Relaxed structures: R-3m NaInSe2(10-14) on Pnma Sb2Se3(100)

3 cells of NaInSe2(10-14) on 2 of Sb2Se3(100), with [20-2-1] along [010]; the film is strained by −2.5% and −3.7% in the plane and +2.2% along its normal. The learned potential PET-MAD placed the film on the substrate, for up to three pairs of terminations. DFT then relaxed up to 6 Å on each side of the interface, with the rest of the substrate held and the rest of the film rigid, and the same atoms of each slab alone.

The interface (24 In, 24 Na, 32 Sb and 96 Se atoms), relaxed in r2SCAN+rVV10:
176
Lattice="7.983 0 0 0 11.6356 0 0 0 60.48" pbc="T T F"
Se 0.994 2.22 6.943
Se 4.985 2.22 6.943
Sb 2.986 0.526 7.816
Sb 6.977 0.526 7.816
Se 2.988 5.281 7.761
Se 6.979 5.281 7.761
Se 0.997 10.084 8.94
Se 4.989 10.084 8.94
Sb 0.992 4.043 9.005
Sb 4.984 4.043 9.005
Sb 2.988 7.879 9.922
Sb 6.979 7.879 9.922
Se 2.992 1.492 10.194
Se 6.983 1.492 10.194
Se 0.994 6.416 11.025
Se 4.985 6.416 11.025
Sb 0.993 11.212 11.268
Sb 4.984 11.212 11.268
Se 2.994 9.385 12.093
Se 6.985 9.385 12.093
Se 0.998 3.567 13.048
Se 4.989 3.567 13.048
Sb 2.994 5.378 13.827
Sb 6.985 5.378 13.827
Se 2.994 0.633 14.039
Se 6.985 0.633 14.039
Se 0.998 7.304 14.928
Se 4.989 7.304 14.928
Sb 0.998 1.996 15.209
Sb 4.989 1.996 15.209
Sb 2.994 9.64 15.928
Sb 6.985 9.64 15.928
Se 2.994 4.331 16.209
Se 6.985 4.331 16.209
Se 0.998 11.002 17.098
Se 4.989 11.002 17.098
Sb 0.998 6.258 17.31
Sb 4.989 6.258 17.31
Se 2.994 8.068 18.09
Se 6.985 8.068 18.09
Se 0.998 2.251 19.044
Se 4.989 2.251 19.044
Sb 2.994 0.44 19.823
Sb 6.985 0.44 19.823
Se 2.994 5.184 20.035
Se 6.985 5.184 20.035
Se 0.998 10.149 20.925
Se 4.989 10.149 20.925
Sb 0.998 3.822 21.205
Sb 4.989 3.822 21.205
Sb 2.994 7.814 21.925
Sb 6.985 7.814 21.925
Se 2.994 1.487 22.205
Se 6.985 1.487 22.205
Se 0.998 6.451 23.095
Se 4.989 6.451 23.095
Sb 0.998 11.196 23.307
Sb 4.989 11.196 23.307
Se 2.994 9.385 24.086
Se 6.985 9.385 24.086
Se 1.022 3.578 24.983
Se 5.013 3.571 24.993
Sb 3.035 5.457 25.838
Sb 6.997 5.47 25.84
Se 3.016 0.659 26.055
Se 7.008 0.661 26.053
Se 1.026 7.267 26.899
Se 5.01 7.285 26.885
Sb 1.01 2.219 27.194
Sb 5.019 2.2 27.213
Sb 3.016 10.135 27.803
Sb 7.013 10.07 27.801
Se 3.02 4.233 28.146
Se 7.008 4.225 28.143
Se 1.006 11.135 29.24
Se 5.029 11.138 29.203
Sb 1.015 6.391 29.35
Sb 5.017 6.379 29.377
Se 3.011 8.078 30.036
Se 7.016 8.092 30.026
Na 7.098 0.006 32.397
Se 4.875 1.966 32.356
Se 4.962 5.815 32.57
Na 7.075 3.854 32.785
Se 1.269 5.816 32.832
Se 4.984 9.747 32.781
Se 1.25 1.939 32.885
In 3.166 7.816 32.94
Na 7.089 7.793 32.926
In 3.162 3.876 33.026
Se 1.258 9.76 32.958
In 3.204 0.023 33.093
Na 5.248 1.957 35.536
In 1.173 1.949 35.712
Se 3.122 3.889 35.702
In 1.206 5.845 35.724
Na 5.216 5.844 35.67
Se 3.105 7.759 35.683
In 1.2 9.731 35.71
Na 5.213 9.72 35.711
Se 7.3 0.023 35.822
Se 3.128 0.063 35.765
Se 7.311 3.911 35.798
Se 7.308 7.77 35.832
Se 1.24 1.971 38.548
Se 1.24 5.849 38.548
Se 1.24 9.728 38.548
Na 3.35 0.02 38.65
In 7.343 0.017 38.647
Na 3.35 3.898 38.65
In 7.343 3.895 38.647
Na 3.35 7.777 38.65
In 7.343 7.774 38.647
Se 5.461 1.944 38.751
Se 5.461 5.823 38.751
Se 5.461 9.701 38.751
Se 7.383 0.031 41.48
Se 7.383 3.91 41.48
Se 7.383 7.788 41.48
Na 1.51 1.959 41.582
In 5.502 1.956 41.579
Na 1.51 5.837 41.582
In 5.502 5.834 41.579
Na 1.51 9.716 41.582
In 5.502 9.713 41.579
Se 3.621 0.005 41.683
Se 3.621 3.884 41.683
Se 3.621 7.762 41.683
Se 5.542 1.971 44.413
Se 5.542 5.849 44.413
Se 5.542 9.728 44.413
In 3.662 0.017 44.511
Na 7.652 0.02 44.514
In 3.662 3.895 44.511
Na 7.652 3.898 44.514
In 3.662 7.774 44.511
Na 7.652 7.777 44.514
Se 1.78 1.944 44.615
Se 1.78 5.823 44.615
Se 1.78 9.701 44.615
Se 3.702 0.031 47.345
Se 3.702 3.91 47.345
Se 3.702 7.788 47.345
In 1.821 1.956 47.444
Na 5.812 1.959 47.446
In 1.821 5.834 47.444
Na 5.812 5.837 47.446
In 1.821 9.713 47.444
Na 5.812 9.716 47.446
Se 7.923 0.005 47.547
Se 7.923 3.884 47.547
Se 7.923 7.762 47.547
Se 1.834 1.953 50.269
Se 6.03 1.952 50.332
Se 1.834 5.831 50.269
Se 6.03 5.831 50.332
Se 1.834 9.71 50.269
Se 6.03 9.709 50.332
In 7.955 0.013 50.39
In 7.955 3.892 50.39
In 7.955 7.77 50.39
Na 3.919 0.014 50.456
Na 3.919 3.893 50.456
Na 3.919 7.771 50.456
In 5.914 1.952 53.013
In 5.914 5.831 53.013
In 5.914 9.709 53.013
Se 7.839 0.012 53.183
Se 7.839 3.89 53.183
Se 7.839 7.769 53.183
Na 2.032 1.951 53.313
Na 2.032 5.83 53.313
Na 2.032 9.708 53.313
Se 4.181 0.013 53.546
Se 4.181 3.892 53.546
Se 4.181 7.77 53.546

The strained slab of R-3m NaInSe2(10-14) alone (24 In, 24 Na and 48 Se atoms), relaxed in r2SCAN+rVV10:
96
Lattice="7.983 0 0 0 11.6356 0 0 0 34.56" pbc="T T F"
Se 4.933 1.959 6.777
Se 4.931 5.837 6.774
Se 4.934 9.716 6.78
Na 7.087 0.021 7.008
Na 7.085 3.899 7.019
Na 7.085 7.776 7.019
Se 1.284 1.96 7.15
Se 1.284 9.716 7.149
Se 1.282 5.838 7.15
In 3.21 0.02 7.324
In 3.208 3.899 7.323
In 3.209 7.777 7.323
Na 5.229 1.959 9.847
In 1.193 5.838 9.95
Na 5.227 5.838 9.855
In 1.193 9.717 9.95
Na 5.228 9.717 9.854
Se 3.123 0.021 10.001
In 1.193 1.96 9.95
Se 3.123 3.899 10
Se 3.123 7.778 10
Se 7.305 0.021 10.057
Se 7.304 3.899 10.058
Se 7.304 7.777 10.058
Se 1.22 1.969 12.794
Se 1.22 5.848 12.794
Se 1.22 9.726 12.794
Na 3.33 0.018 12.895
In 7.323 0.015 12.892
Na 3.33 3.896 12.895
In 7.323 3.893 12.892
Na 3.33 7.775 12.895
In 7.323 7.772 12.892
Se 5.441 1.942 12.996
Se 5.441 5.821 12.996
Se 5.441 9.7 12.996
Se 7.363 0.03 15.726
Se 7.363 3.908 15.726
Se 7.363 7.787 15.726
Na 1.49 1.957 15.827
In 5.482 1.954 15.825
Na 1.49 5.836 15.827
In 5.482 5.833 15.825
Na 1.49 9.714 15.827
In 5.482 9.711 15.825
Se 3.601 0.003 15.928
Se 3.601 3.882 15.928
Se 3.601 7.76 15.928
Se 5.522 1.969 18.658
Se 5.522 5.848 18.658
Se 5.522 9.726 18.658
In 3.642 0.015 18.757
Na 7.632 0.018 18.759
In 3.642 3.893 18.757
Na 7.632 3.896 18.759
In 3.642 7.772 18.757
Na 7.632 7.775 18.759
Se 1.76 1.942 18.86
Se 1.76 5.821 18.86
Se 1.76 9.7 18.86
Se 3.682 0.03 21.59
Se 3.682 3.908 21.59
Se 3.682 7.787 21.59
In 1.801 1.954 21.689
Na 5.792 1.957 21.691
In 1.801 5.833 21.689
Na 5.792 5.836 21.691
In 1.801 9.711 21.689
Na 5.792 9.714 21.691
Se 7.903 0.003 21.793
Se 7.903 3.882 21.793
Se 7.903 7.76 21.793
Se 1.814 1.951 24.514
Se 1.814 5.83 24.514
Se 1.814 9.708 24.514
In 7.935 0.011 24.635
Se 6.01 1.951 24.577
In 7.935 3.89 24.635
Se 6.01 5.829 24.577
In 7.935 7.768 24.635
Se 6.01 9.708 24.577
Na 3.899 0.013 24.702
Na 3.899 3.891 24.702
Na 3.899 7.77 24.702
In 5.894 1.95 27.258
In 5.894 5.829 27.258
In 5.894 9.707 27.258
Se 7.819 0.01 27.428
Se 7.819 3.889 27.428
Se 7.819 7.767 27.428
Na 2.012 1.949 27.559
Na 2.012 5.828 27.559
Na 2.012 9.707 27.559
Se 4.161 0.011 27.791
Se 4.161 3.89 27.791
Se 4.161 7.769 27.791
